Relaxed crystal structures

Eu3SiO5 (I4/mcm), relaxed in PBE:
{"group": "I4/mcm", "cell": {"a": 6.837, "c": 10.927}, "sites": [["Eu", "4a", 0, 0, 0.25], ["Eu", "8h", 0.1817, 0.6817, 0], ["Si", "4b", 0, 0.5, 0.25], ["O", "4c", 0, 0, 0], ["O", "16l", 0.135, 0.635, 0.6578]]}

Eu2SiO4 (C2/m), relaxed in PBE:
{"group": "C2/m", "cell": {"a": 11.558, "b": 5.54, "c": 6.936, "beta": 116.4}, "sites": [["Eu", "4i", 0.5255, 0, 0.2502], ["Eu", "4i", 0.8381, 0, 0.2399], ["Si", "4i", 0.1773, 0, 0.2251], ["O", "4i", 0.3379, 0, 0.3617], ["O", "4i", 0.094, 0, 0.3665], ["O", "8j", 0.1409, 0.2453, 0.0731]]}

Gd2Si2O7 (C2/m), relaxed in PBE:
{"group": "C2/m", "cell": {"a": 7.013, "b": 9.198, "c": 4.798, "beta": 101.73}, "sites": [["Gd", "4g", 0, 0.3067, 0], ["Si", "4i", 0.2159, 0, 0.4124], ["O", "2c", 0, 0, 0.5], ["O", "4i", 0.3771, 0, 0.7122], ["O", "8j", 0.2345, 0.1471, 0.2235]]}

Eu2SiO4 (P21), relaxed in PBE:
{"group": "P2_1", "cell": {"a": 5.616, "b": 5.874, "c": 6.916, "beta": 108.63}, "sites": [["Eu", "2a", 0.2027, 0.74, 0.4313], ["Eu", "2a", 0.3163, 0.8162, 0.9807], ["Si", "2a", 0.2504, 0.2717, 0.2066], ["O", "2a", 0.0525, 0.3092, 0.3371], ["O", "2a", 0.1011, 0.2263, 0.9621], ["O", "2a", 0.4391, 0.4942, 0.2356], ["O", "2a", 0.4365, 0.0489, 0.2904]]}

EuSiO3 (P212121), relaxed in PBE:
{"group": "P2_12_12_1", "cell": {"a": 4.484, "b": 5.42, "c": 12.132}, "sites": [["Eu", "4a", 0.1996, 0.8172, 0.3611], ["Si", "4a", 0.68, 0.3157, 0.4243], ["O", "4a", 0.8178, 0.2301, 0.5481], ["O", "4a", 0.7254, 0.6111, 0.412], ["O", "4a", 0.7746, 0.1394, 0.3232]]}

Li2EuSiO4 (I-42m), relaxed in PBE:
{"group": "I-42m", "cell": {"a": 5.177, "c": 6.795}, "sites": [["Eu", "2b", 0, 0, 0.5], ["Si", "2a", 0, 0, 0], ["Li", "4d", 0, 0.5, 0.25], ["O", "8i", 0.1846, 0.1846, 0.1416]]}

Gd2MgSiO6 (P21/c), relaxed in PBE:
{"group": "P2_1/n", "cell": {"a": 5.297, "b": 5.429, "c": 7.545, "beta": 89.79}, "sites": [["Gd", "4e", 0.9882, 0.0497, 0.2503], ["Mg", "2b", 0.5, 0, 0], ["Si", "2c", 0, 0.5, 0], ["O", "4e", 0.0834, 0.4773, 0.2326], ["O", "4e", 0.7267, 0.3078, 0.042], ["O", "4e", 0.6904, 0.2746, 0.4533]]}

LiGdSiO4 (I-4), relaxed in PBE:
{"group": "I-4", "cell": {"a": 5.09, "c": 6.231}, "sites": [["Gd", "2b", 0, 0, 0.5], ["Si", "2a", 0, 0, 0], ["Li", "2c", 0, 0.5, 0.25], ["O", "8g", 0.1757, 0.2, 0.1505]]}

EuBeSiO4 (Cc), relaxed in PBE:
{"group": "Cc", "cell": {"a": 4.889, "b": 8.49, "c": 8.259, "beta": 88.97}, "sites": [["Eu", "4a", 0, -0.0002, 0.25], ["Si", "4a", 0.9746, 0.3426, 0.0324], ["Be", "4a", 0.9755, 0.3154, 0.4203], ["O", "4a", 0.905, 0.3098, 0.2247], ["O", "4a", 0.8553, 0.5193, -0.0082], ["O", "4a", 0.8074, 0.2099, 0.9291], ["O", "4a", 0.3073, 0.3367, -0.0006]]}
